Relaxed structures from a DFT study of interstitial Cl in amorphous In-Zn oxide (In:Zn = 1:1)

They can include metastable forms and reference structures, such as a clean host or a free molecule. Learned potentials proposed many of the starting structures, and made any amorphous part.

A periodic cell (ClIn36O90Zn36, charge -1), relaxed in r2SCAN:
163
Lattice="12.7562 0 0 0 12.7562 0 0 0 12.7562" pbc="T T T"
O 0.498 7.204 0.116
In 8.979 0.988 0.309
In 4.853 7.558 0.251
O 10.91 12.362 0.297
In 8.463 6.077 0.357
O 6.843 1.662 0.544
O 2.08 3.808 0.545
O 3.929 11.135 0.7
Zn 4.109 4.279 0.841
O 3.449 1.069 0.882
In 5.467 12.745 0.909
O 7.033 7.494 1.004
In 10.738 4.231 1.128
O 3.61 6.102 1.102
In 11.144 10.387 1.076
In 2.046 12.248 1.123
O 10.441 2.182 1.233
O 10.532 6.388 1.186
O 9.234 9.555 1.244
O 0.631 10.519 1.19
O 6.646 10.919 1.195
Zn 11.797 0.793 1.558
O 8.441 4.426 1.696
Zn 6.925 3.157 1.821
O 0.824 1.309 1.93
O 8.675 0.316 2.207
In 12.734 6.816 2.235
Zn 4.987 10.188 2.172
O 4.988 3.382 2.342
O 4.836 8.261 2.274
O 12.613 4.7 2.402
O 11.792 8.654 2.435
In 1.509 3.41 2.476
In 8.277 11.105 2.59
Zn 3.941 1.772 2.674
O 1.723 7.897 2.822
O 5.065 0.268 3.059
In 3.433 6.813 3.103
In 0.951 9.766 3.127
In 6.713 7.511 3.184
O 10.362 10.736 3.195
In 9.819 8.643 3.271
O 1.992 11.713 3.321
In 9.713 1.701 3.417
O 10.358 3.718 3.478
Zn 8.756 4.875 3.497
O 8.772 6.844 3.515
O 11.488 0.46 3.599
O 7.559 2.396 3.587
O 7.715 9.33 3.552
O 2.588 4.811 3.847
O 2.48 2.058 3.931
O 5.272 6.039 3.941
Zn 6.671 0.661 4.002
Zn 4.631 4.203 4.048
In 0.779 0.75 4.073
O 4.869 10.375 4.074
Zn 3.778 11.878 4.328
In 11.91 4.547 4.513
O 12.673 6.494 4.543
O 7.679 11.872 4.54
Zn 11.27 11.496 4.691
O 12.719 9.784 4.937
O 0.175 2.762 5.081
In 6.586 10.043 5.235
O 8.292 4.915 5.358
Zn 9.03 6.744 5.528
O 6.667 7.849 5.505
O 10.107 8.4 5.495
O 9.495 1.638 5.598
In 7.699 2.953 5.588
O 3.258 7.531 5.595
Zn 11.994 8.046 5.585
In 2.283 3.406 5.696
O 4.442 3.335 5.754
Zn 1.589 6.627 5.752
Zn 5.029 6.67 5.796
O 0.48 12.432 5.894
O 6.698 1.127 6.067
O 3.649 12.736 6.089
Zn 11.261 2.325 6.244
Zn 4.794 1.537 6.31
Zn 1.076 10.514 6.265
In 8.537 12.541 6.396
O 11.023 4.325 6.487
O 10.47 11.509 6.468
O 8.028 10.488 6.848
O 1.609 5.034 6.853
Zn 1.947 0.39 6.97
Zn 3.792 8.804 7.013
Zn 9.771 9.656 7.009
O 5.318 10.081 6.963
Zn 7.267 7.182 7.222
O 12.696 7.174 7.229
O 2.649 10.392 7.289
O 2.069 2.268 7.529
Zn 9.276 4.503 7.536
Zn 12.393 5.245 7.492
O 7.457 3.446 7.564
O 5.582 6.271 7.61
O 9.077 6.452 7.551
O 11.469 1.381 7.891
In 11.897 12.025 7.938
O 12.742 10.099 7.96
In 4.362 11.665 7.999
O 4.906 1.022 8.311
Zn 6.851 10.041 8.267
Zn 6.821 1.689 8.393
O 8.281 0.379 8.492
In 5.993 4.506 8.598
Zn 2.037 4.754 8.748
O 1.039 12.696 8.709
O 7.389 8.33 8.85
O 3.981 8.296 8.926
In 12.119 8.255 8.897
O 10.177 9.067 8.906
Zn 3.559 2.216 8.982
O 3.942 4.129 8.994
Zn 1.715 10.263 9.011
In 0.439 2.057 9.065
O 0.088 4.147 9.058
O 9.694 3.532 9.242
In 9.981 1.364 9.484
O 5.893 11.12 9.478
In 9.074 7.199 9.576
O 7.324 5.766 9.795
In 5.774 7.471 9.756
O 3.202 11.269 9.879
O 10.981 12.06 9.877
O 6.607 2.888 9.996
O 11.169 6.6 10.034
O 1.023 8.749 10.134
O 2.197 1.898 10.381
In 2.759 7.549 10.402
In 7.383 12.233 10.425
Zn 2.062 12.701 10.437
In 11.247 4.224 10.529
Zn 10.255 10.341 10.509
Zn 8.143 4.02 10.553
O 2.06 5.584 10.566
O 11.729 1.939 10.669
Zn 3.899 4.709 10.891
O 8.642 1.039 11.087
O 4.544 6.526 11.111
O 8.496 10.677 11.217
Zn 11.995 0.075 11.449
In 4.538 10.633 11.383
Zn 5.881 2.091 11.607
O 5.84 8.941 11.602
O 5.602 12.707 11.552
O 9.025 7.617 11.67
O 9.474 4.567 11.845
O 4.29 3.17 11.908
O 11.556 9.381 11.909
O 3.07 8.902 12.017
O 1.046 12.289 11.979
In 11.205 7.184 12.103
Zn 2.628 2.214 12.256
O 12.12 4.754 12.292
In 0.989 9.229 12.294
Zn 1.2 5.307 12.351
Cl 6.382 4.799 12.518
In 7.734 9.273 12.589

A periodic cell (ClIn36O90Zn36, charge -1), relaxed in HSE06:
163
Lattice="12.7562 0 0 0 12.7562 0 0 0 12.7562" pbc="T T T"
O 0.459 7.163 0.122
In 4.839 7.59 0.233
In 8.966 0.985 0.318
In 8.458 6.061 0.341
O 10.914 12.355 0.312
O 6.839 1.666 0.557
O 2.104 3.829 0.585
O 3.937 11.145 0.69
In 5.467 0 0.908
O 3.452 1.063 0.89
Zn 4.123 4.298 0.855
O 7.032 7.492 0.957
In 10.733 4.214 1.098
O 3.66 6.13 1.127
O 10.528 6.353 1.146
In 11.142 10.391 1.083
In 2.052 12.245 1.125
O 10.417 2.179 1.229
O 9.231 9.57 1.249
O 0.638 10.495 1.184
O 6.663 10.95 1.208
Zn 11.785 0.803 1.57
O 8.431 4.436 1.696
Zn 6.918 3.166 1.843
O 0.816 1.314 1.941
O 8.689 0.307 2.209
In 12.74 6.801 2.243
O 4.872 8.304 2.243
Zn 5.022 10.228 2.183
O 4.976 3.407 2.375
O 12.609 4.699 2.408
O 11.785 8.629 2.418
In 1.485 3.422 2.484
In 8.292 11.104 2.6
Zn 3.95 1.778 2.673
O 1.725 7.892 2.83
O 5.072 0.272 3.059
In 3.494 6.895 3.08
In 6.745 7.524 3.104
In 0.935 9.755 3.123
O 10.381 10.729 3.197
In 9.839 8.653 3.292
O 1.991 11.705 3.301
In 9.709 1.698 3.417
O 10.366 3.702 3.466
Zn 8.795 4.893 3.494
O 8.768 6.86 3.461
O 7.715 9.329 3.55
O 11.486 0.469 3.607
O 7.573 2.393 3.596
O 2.462 2.111 3.9
O 2.554 4.919 3.926
O 5.323 6.075 3.898
Zn 6.685 0.652 4.007
In 0.781 0.754 4.056
Zn 4.593 4.258 4.064
O 4.905 10.38 4.089
Zn 3.781 11.863 4.33
In 11.892 4.526 4.518
O 12.675 6.458 4.531
O 7.695 11.862 4.55
Zn 11.281 11.502 4.702
O 12.738 9.743 4.935
O 0.181 2.755 5.072
In 6.611 10.023 5.246
O 8.335 4.909 5.363
Zn 1.758 6.389 5.427
Zn 8.866 6.839 5.502
O 3.329 7.512 5.531
O 6.819 7.815 5.545
O 10.118 8.392 5.477
O 9.495 1.627 5.593
In 7.726 2.953 5.586
Zn 12.017 7.987 5.623
O 4.399 3.313 5.732
In 2.263 3.362 5.725
Zn 5.116 6.696 5.759
O 0.493 12.427 5.86
O 6.708 1.137 6.061
O 3.641 12.723 6.093
Zn 4.798 1.524 6.308
Zn 11.264 2.307 6.255
Zn 1.049 10.506 6.284
In 8.542 12.54 6.403
O 11.044 4.296 6.482
O 10.477 11.515 6.482
O 1.611 5.033 6.824
O 8.034 10.494 6.852
Zn 1.932 0.371 6.977
Zn 3.767 8.774 7.007
Zn 9.78 9.646 6.992
O 5.319 10.049 6.957
Zn 7.243 7.147 7.34
O 12.582 7.168 7.299
O 2.647 10.377 7.294
O 2.051 2.249 7.54
O 7.428 3.46 7.544
Zn 9.287 4.537 7.494
Zn 12.409 5.257 7.473
O 5.55 6.255 7.596
O 9.069 6.475 7.578
O 11.47 1.366 7.904
O 12.735 10.109 7.985
In 4.363 11.643 7.987
In 11.883 12.021 7.972
O 4.895 1.009 8.299
Zn 6.849 10.038 8.263
Zn 6.815 1.695 8.376
O 8.286 0.394 8.493
In 5.979 4.507 8.591
Zn 2.034 4.761 8.73
O 1.025 12.694 8.719
O 3.964 8.265 8.929
O 7.369 8.347 8.917
In 12.103 8.263 8.933
O 10.17 9.073 8.922
Zn 3.552 2.207 8.984
O 3.94 4.123 8.993
Zn 1.717 10.253 9.018
In 0.431 2.057 9.081
O 0.089 4.143 9.054
O 9.698 3.543 9.225
In 9.974 1.377 9.489
O 5.898 11.149 9.455
In 9.075 7.212 9.589
O 7.289 5.781 9.775
In 5.752 7.486 9.784
O 3.206 11.268 9.887
O 10.971 12.061 9.89
O 6.604 2.891 9.985
O 11.152 6.614 10.097
O 1.012 8.748 10.158
O 2.196 1.899 10.387
In 2.747 7.55 10.408
In 7.379 12.239 10.426
Zn 2.052 12.699 10.444
Zn 8.143 4.042 10.513
In 11.239 4.24 10.516
Zn 10.227 10.355 10.506
O 2.058 5.593 10.561
O 11.713 1.935 10.651
Zn 3.892 4.715 10.882
O 8.648 1.018 11.099
O 4.537 6.537 11.123
O 8.47 10.681 11.22
In 4.544 10.668 11.387
Zn 11.985 0.088 11.461
Zn 5.893 2.128 11.62
O 5.82 8.977 11.614
O 5.614 12.695 11.562
O 9 7.63 11.673
O 9.466 4.583 11.823
O 4.286 3.189 11.92
O 11.555 9.383 11.934
O 3.049 8.878 12.032
O 1.05 12.361 12.011
In 11.159 7.242 12.124
Zn 2.629 2.226 12.272
O 12.139 4.596 12.295
Zn 1.163 5.269 12.325
In 0.981 9.172 12.326
Cl 6.388 4.794 12.501
In 7.733 9.283 12.592
